Relaxed surfaces of LaI2Br (Cmcm)

Miller indices refer to the conventional cell with roughly a = 4.4 Å, b = 14.8 Å, c = 10.1 Å. A slab's termination, or an adsorbate's site, needn't be the most stable one. Unless it was free, the lattice is the bulk crystal's, which may come from another functional.

A (010) slab (4 Br, 8 I and 4 La atoms), relaxed in r2SCAN+rVV10:
16
Lattice="4.3133 0 0 0 9.9246 0 0 0 26.8095" pbc="T T F"
Br 0 7.443 7.82
I 2.157 0.622 8.402
I 2.157 4.341 8.402
La 2.157 7.443 9.829
La 0 2.481 10.083
I 0 5.582 11.495
I 0 9.305 11.495
Br 2.157 2.481 12.11
Br 2.157 7.443 14.699
I 0 0.62 15.315
I 0 4.343 15.315
La 0 7.443 16.726
La 2.157 2.481 16.981
I 2.157 5.584 18.408
I 2.157 9.303 18.408
Br 0 2.481 18.99

A (041) slab (8 Br, 16 I and 8 La atoms), relaxed in r2SCAN+rVV10:
32
Lattice="4.3133 0 0 2.1566 20.9906 0 0 0 31.0443" pbc="T T F"
Br 4.314 0.51 7.849
I 4.314 18.631 9.386
La 2.157 1.023 9.837
I 4.314 3.36 10.386
I 4.314 15.074 10.563
Br 2.157 11.915 11.018
La 2.157 17.372 11.565
I 2.157 20.774 11.967
I 4.313 9.144 12.604
La 4.313 12.562 12.919
Br 4.314 18.002 13.489
I 4.313 5.633 13.864
I 2.157 14.866 13.889
Br 2.157 2.491 14.316
La 2.157 7.943 14.813
I 2.157 11.346 15.097
I 2.156 20.748 15.947
La 4.313 3.161 16.231
Br 4.313 8.613 16.728
I 2.157 5.47 17.181
I 2.156 17.228 17.155
Br 4.313 14.092 17.555
La 4.313 19.532 18.125
I 2.157 1.959 18.44
I 2.156 11.319 19.078
La 2.156 14.722 19.479
Br 2.156 20.179 20.027
I 4.313 17.02 20.481
I 2.156 7.743 20.658
La 4.313 10.08 21.208
I 4.313 13.463 21.658
Br 2.156 10.593 23.195

A (021) slab (6 Br, 12 I and 6 La atoms), relaxed in r2SCAN+rVV10:
24
Lattice="4.3133 0 0 2.1566 12.0462 0 0 0 33.2798" pbc="T T F"
Br 4.313 2.725 7.785
I 4.313 6.153 9.468
La 2.157 3.751 9.559
I 2.157 0.374 10.044
I 4.313 3.133 11.945
I 4.313 9.33 12.155
La 2.157 11.807 12.488
Br 2.157 6.391 13.415
Br 2.157 0.887 14.173
La 4.313 7.544 15.082
I 2.157 10.019 15.4
I 4.313 4.198 15.762
I 2.157 6.973 17.517
I 4.313 1.152 17.88
La 2.157 3.627 18.197
Br 4.313 10.284 19.107
Br 4.313 4.78 19.864
La 2.157 11.41 20.792
I 2.157 1.841 21.125
I 2.157 8.038 21.335
I 4.313 10.797 23.236
La 4.313 7.42 23.72
I 2.157 5.018 23.812
Br 2.157 8.446 25.495

A (010) slab (6 Br, 12 I and 6 La atoms), relaxed in r2SCAN+rVV10 with the first 8 atoms held:
24
Lattice="4.3133 0 0 0 9.9246 0 0 0 33.6369" pbc="T T F"
Br 2.157 7.443 14.647
I 0 0.628 15.295
I 0 4.334 15.295
La 0 7.443 16.677
La 2.157 2.481 16.96
I 2.157 5.591 18.342
I 2.157 9.296 18.342
Br 0 2.481 18.99
Br 0 7.443 7.82
I 2.157 0.622 8.402
I 2.157 4.341 8.402
La 2.157 7.443 9.829
La 0 2.481 10.083
I 0 5.582 11.495
I 0 9.305 11.495
Br 2.157 2.481 12.11
Br 0 7.443 21.527
I 2.157 0.62 22.142
I 2.157 4.343 22.142
La 2.157 7.443 23.553
La 0 2.481 23.808
I 0 5.584 25.235
I 0 9.303 25.235
Br 2.157 2.481 25.817
